Relaxed structures from a DFT study of NiBr2 (R-3m)

They can include metastable forms and reference structures, such as a clean host or a free molecule. Learned potentials proposed many of the starting structures, and made any amorphous part.

A crystal (NiBr2, net moment 4 μB), relaxed in rev-vdW-DF2:
{"group": "R-3m", "cell": {"a": 3.656, "c": 18.34}, "sites": [["Br", "6c", 0, 0, 0.2565], ["Ni", "3a", 0, 0, 0]]}

A crystal (NiBr2), relaxed in rev-vdW-DF2:
{"group": "R-3m", "cell": {"a": 3.656, "c": 18.086}, "sites": [["Br", "6c", 0, 0, 0.2555], ["Ni", "3a", 0, 0, 0]]}
